Relaxed surfaces of Rh3AlBi2 (P-62m)

Miller indices refer to the conventional cell with roughly a = 5.6 Å, c = 4.5 Å. A slab's termination, or an adsorbate's site, needn't be the most stable one. Unless it was free, the lattice is the bulk crystal's, which may come from another functional.

A (0001) slab (8 Al, 16 Bi and 24 Rh atoms), relaxed in r2SCAN:
48
Lattice="5.5779 0 0 0 9.6612 0 0 0 32.3186" pbc="T T F"
Bi 0.028 6.222 7.351
Bi 2.817 8.27 7.351
Al 5.567 0.212 9.361
Al 2.778 4.619 9.361
Rh 1.698 6.895 9.407
Rh 4.487 7.597 9.407
Rh 2.545 0.071 9.522
Rh 5.334 4.759 9.522
Rh 4.11 2.328 9.632
Rh 1.321 2.503 9.632
Bi 0.062 6.447 11.603
Bi 2.851 8.045 11.603
Bi 2.732 1.622 11.777
Bi 5.521 3.208 11.777
Al 2.785 4.878 13.917
Rh 5.298 4.854 13.919
Rh 1.501 7.041 13.89
Rh 4.29 7.45 13.89
Rh 2.51 9.638 13.919
Al 5.574 9.614 13.917
Rh 4.352 2.138 13.973
Rh 1.563 2.693 13.973
Bi 5.577 6.44 16.145
Bi 2.788 8.052 16.145
Bi 2.788 1.609 16.174
Bi 5.577 3.221 16.174
Rh 1.563 6.969 18.345
Rh 4.352 7.523 18.345
Rh 2.51 0.023 18.4
Al 5.574 0.047 18.402
Rh 4.29 2.211 18.429
Rh 1.501 2.62 18.429
Al 2.785 4.783 18.402
Rh 5.298 4.808 18.4
Bi 5.521 6.453 20.542
Bi 2.732 8.039 20.542
Bi 2.851 1.616 20.715
Bi 0.062 3.214 20.715
Rh 1.321 7.158 22.686
Rh 4.11 7.334 22.686
Rh 5.334 4.902 22.796
Rh 2.545 9.59 22.796
Rh 4.487 2.064 22.911
Rh 1.698 2.766 22.911
Al 2.778 5.042 22.957
Al 5.567 9.45 22.957
Bi 2.817 1.391 24.968
Bi 0.028 3.439 24.968

A (0001) slab (4 Al, 8 Bi and 12 Rh atoms), relaxed in r2SCAN with the first 12 atoms held:
24
Lattice="5.5779 0 0 -2.789 4.8306 0 0 0 30.0862" pbc="T T F"
Al 0 0 11.695
Rh 2.511 0 11.695
Rh -1.256 2.175 11.695
Rh 1.533 2.656 11.695
Bi 2.789 1.61 13.927
Bi 0 3.22 13.927
Al 0 0 16.159
Rh 2.511 0 16.159
Rh -1.256 2.175 16.159
Rh 1.533 2.656 16.159
Bi 2.789 1.61 18.392
Bi 0 3.22 18.392
Al 0 0 7.196
Rh 2.577 0 7.36
Rh -1.289 2.232 7.36
Rh 1.5 2.599 7.36
Bi 2.789 1.61 9.466
Bi 0 3.22 9.466
Rh 2.516 0 20.595
Rh -1.258 2.179 20.595
Rh 1.531 2.652 20.595
Al 0 0 20.654
Bi 2.789 1.61 22.831
Bi 0 3.22 22.831

A (11-21) slab (10 Al, 20 Bi and 30 Rh atoms), relaxed in r2SCAN with the first 22 atoms held:
60
Lattice="7.1447 0 0 -1.2251 14.2367 0 0 0 26.2869" pbc="T T F"
Bi 4.185 0.531 11.961
Bi 6.362 2.903 11.961
Bi 3.572 7.649 11.961
Bi 5.75 10.022 11.961
Rh 1.81 1.944 12.079
Rh 4.75 5.149 12.079
Rh 1.197 9.062 12.079
Rh 4.138 12.267 12.079
Rh 6.777 0.337 12.908
Rh 6.164 7.456 12.908
Al 2.79 3.996 13.143
Al 2.177 11.114 13.143
Bi 2.008 0.343 14.326
Bi 6.362 5.089 14.326
Bi 1.395 7.462 14.326
Bi 5.75 12.207 14.326
Rh 0.396 2.588 14.444
Rh 3.987 6.502 14.444
Rh -0.217 9.707 14.444
Rh 3.375 13.621 14.444
Rh 1.81 4.896 15.273
Rh 1.197 12.014 15.273
Bi 6.555 5.175 6.886
Bi 5.943 12.294 6.886
Rh 6.905 2.663 7.702
Rh 6.293 9.781 7.702
Rh 6.9 0.173 8.506
Rh 6.287 7.291 8.506
Rh 1.232 5.399 8.794
Rh 0.619 12.518 8.794
Bi 3.894 5.831 8.943
Bi 3.281 12.949 8.943
Al 5.072 1.883 8.985
Al 4.459 9.002 8.985
Bi 1.607 2.903 9.472
Bi 0.994 10.021 9.472
Rh 5.985 4.42 9.66
Rh 5.373 11.539 9.66
Rh 2.679 0.525 9.763
Rh 2.067 7.643 9.763
Al -0.173 6.572 10.729
Al -0.785 13.69 10.729
Rh 3.944 2.952 10.818
Rh 3.331 10.07 10.818
Al 5.458 1.546 15.23
Al 4.846 8.664 15.23
Rh 3.445 2.922 15.902
Rh 2.833 10.04 15.902
Rh 3.097 0.136 16.739
Rh 6.454 3.872 16.687
Rh 2.484 7.254 16.739
Rh 5.841 10.99 16.687
Bi 4.21 5.306 17.023
Bi 3.598 12.424 17.023
Al 0.691 5.749 17.326
Al 0.079 12.867 17.326
Bi 1.284 2.156 17.36
Bi 0.672 9.274 17.36
Bi 4.64 2.052 18.15
Bi 4.027 9.17 18.15

A (21-31) slab (14 Al, 28 Bi and 42 Rh atoms), relaxed in r2SCAN with the first 30 atoms held:
84
Lattice="10.5283 0 0 -4.6179 13.5225 0 0 0 26.2896" pbc="T T F"
Bi 7.157 4.925 11.426
Bi 4.848 11.686 11.426
Al 2.309 0.141 11.707
Al 0 6.902 11.707
Rh 5.117 6.738 11.876
Rh 2.808 13.499 11.876
Bi 5.68 2.119 11.989
Bi 3.371 8.88 11.989
Rh 8.386 2.605 12.3
Rh 6.077 9.366 12.3
Rh 3.121 2.949 12.637
Rh 0.812 9.71 12.637
Bi 0.416 3.27 13.116
Bi -1.893 10.031 13.116
Al 3.787 5.247 13.397
Al 1.478 12.009 13.397
Rh -1.625 5.083 13.566
Rh -3.934 11.844 13.566
Bi 9.466 0.464 13.679
Bi 7.157 7.225 13.679
Rh 1.644 0.95 13.99
Rh -0.665 7.711 13.99
Rh 6.908 1.294 14.327
Rh 4.599 8.055 14.327
Bi 4.202 1.615 14.806
Bi 1.893 8.376 14.806
Al 7.573 3.592 15.087
Al 5.264 10.354 15.087
Rh 2.162 3.428 15.256
Rh -0.147 10.189 15.256
Bi 2.133 1.479 7.726
Rh 2.343 8.347 7.725
Rh 4.769 1.513 7.795
Bi -0.298 8.097 7.877
Bi 6.44 11.609 8.227
Bi -1.681 5.03 8.399
Al 2.989 10.406 8.613
Al 5.275 3.608 8.672
Rh 0.029 2.954 8.775
Rh -2.367 9.617 8.784
Rh 0.762 6.041 9.242
Rh 6.302 5.95 9.212
Rh 4.045 12.673 9.212
Bi 3.623 6.671 9.306
Rh -1.272 12.8 9.354
Bi 1.428 13.369 9.359
Rh 0.775 0.334 9.68
Al 9.221 1.571 10.246
Rh 3.553 1.781 10.189
Al 6.711 8.356 10.165
Rh 1.414 8.451 10.235
Bi -0.365 10.497 10.235
Bi 1.95 3.901 10.277
Rh 4.574 4.342 10.849
Rh 2.235 11.094 10.815
Rh -3.031 11.358 10.91
Rh -0.728 4.577 10.964
Bi 0.287 5.522 15.433
Bi -1.968 12.285 15.388
Rh 3.007 6.012 15.658
Rh 0.761 12.793 15.669
Rh 8.345 6.354 15.955
Rh 6.04 12.938 16.001
Al 0.837 1.847 16.499
Al -1.69 8.797 16.488
Bi 7.894 0.078 16.616
Bi 5.524 6.784 16.586
Rh 5.861 1.854 16.934
Rh 3.511 8.551 16.957
Rh 6.932 10.431 17.068
Rh 6.758 4.504 17.231
Rh 4.272 11.214 17.179
Bi 3.914 3.805 17.503
Bi 1.593 10.552 17.481
Rh 1.26 4.776 17.705
Rh -0.956 11.53 17.67
Al 4.633 0.125 17.988
Al 2.297 6.834 18.02
Rh 9.92 0.967 18.133
Rh 7.419 7.805 18.118
Bi -1.347 5.705 18.485
Bi -3.309 12.617 18.64
Bi 7.959 2.671 18.712
Bi 5.325 9.374 18.926

A (20-21) slab (5 Al, 10 Bi and 15 Rh atoms), relaxed in r2SCAN:
30
Lattice="5.5779 0 0 2.789 10.1522 0 0 0 23.6656" pbc="T T F"
Bi 5.42 0.777 7.052
Bi 2.779 5.45 7.557
Rh 2.506 8.199 7.639
Rh 1.466 2.77 7.934
Rh 3.971 2.881 7.886
Al 5.767 7.856 7.943
Bi 5.566 4.506 9.246
Rh 4.31 6.857 9.547
Al 2.803 1.634 9.719
Rh 5.398 1.581 9.729
Rh 7.147 6.643 9.885
Bi 2.879 9.12 10.032
Rh 1.603 0.601 11.637
Bi 5.656 8.254 11.554
Al 2.824 5.556 11.834
Rh 5.354 5.555 11.833
Rh 4.391 0.358 12.028
Bi 5.655 2.857 12.111
Bi 2.879 1.991 13.634
Rh 1.569 4.466 13.781
Al 2.803 9.476 13.947
Rh 5.397 9.53 13.937
Rh 4.31 4.254 14.119
Bi 5.567 6.605 14.419
Al 5.767 3.253 15.722
Rh 7.044 8.339 15.731
Rh 3.971 8.23 15.779
Rh 2.505 2.91 16.026
Bi 2.78 5.66 16.108
Bi 2.633 0.18 16.614

A (10-10) slab (12 Al, 24 Bi and 36 Rh atoms), relaxed in r2SCAN with the first 32 atoms held:
72
Lattice="8.9293 0 0 0 11.1558 0 0 0 28.9518" pbc="T T F"
Bi 2.232 0 12.061
Bi 6.697 0 12.061
Bi 2.232 5.578 12.061
Bi 6.697 5.578 12.061
Rh 0 1.533 12.625
Rh 4.465 1.533 12.625
Rh 0 7.111 12.625
Rh 4.465 7.111 12.625
Rh 0 4.322 13.106
Rh 4.465 4.322 13.106
Rh 0 9.9 13.106
Rh 4.465 9.9 13.106
Bi 2.232 2.789 13.671
Bi 6.697 2.789 13.671
Bi 2.232 8.367 13.671
Bi 6.697 8.367 13.671
Al 0 0 15.281
Al 4.465 0 15.281
Rh 0 2.511 15.281
Rh 4.465 2.511 15.281
Al 0 5.578 15.281
Al 4.465 5.578 15.281
Rh 0 8.089 15.281
Rh 4.465 8.089 15.281
Bi 2.232 2.789 16.891
Bi 6.697 2.789 16.891
Bi 2.232 8.367 16.891
Bi 6.697 8.367 16.891
Rh 0 4.322 17.456
Rh 4.465 4.322 17.456
Rh 0 9.9 17.456
Rh 4.465 9.9 17.456
Bi 5.61 2.589 7.293
Bi 1.144 8.169 7.294
Bi 1.038 0.769 8.095
Bi 5.508 6.345 8.094
Bi 1.033 4.466 8.155
Bi 5.494 10.039 8.154
Rh 3.725 1.157 8.588
Rh 3.727 4.035 8.559
Rh 8.191 6.74 8.591
Rh 8.19 9.615 8.559
Rh 6.611 4.081 9.35
Rh 2.149 9.662 9.346
Rh 6.605 1.162 9.38
Rh 2.135 6.745 9.387
Al 4.78 2.673 10.416
Al 0.314 8.261 10.419
Rh 0.021 0.017 10.467
Al 8.413 2.667 10.497
Rh 8.91 5.17 10.529
Rh 4.487 5.598 10.464
Al 3.949 8.245 10.496
Rh 4.446 10.75 10.532
Rh 0.159 1.416 17.747
Rh 4.306 1.418 17.748
Rh 4.582 7.03 17.957
Rh 8.812 7.031 17.957
Bi 6.695 0.135 18.459
Bi 2.231 5.682 18.635
Bi 6.697 5.506 19.038
Bi 2.233 11.109 19.069
Al 4.859 8.67 19.693
Al 8.534 8.668 19.695
Al 0.17 2.595 19.811
Al 4.294 2.593 19.814
Rh 0.212 4.935 20.154
Rh 4.251 4.935 20.151
Rh 4.731 11.081 20.154
Rh 8.661 11.078 20.151
Bi 2.232 3.681 21.57
Bi 6.696 9.652 21.655
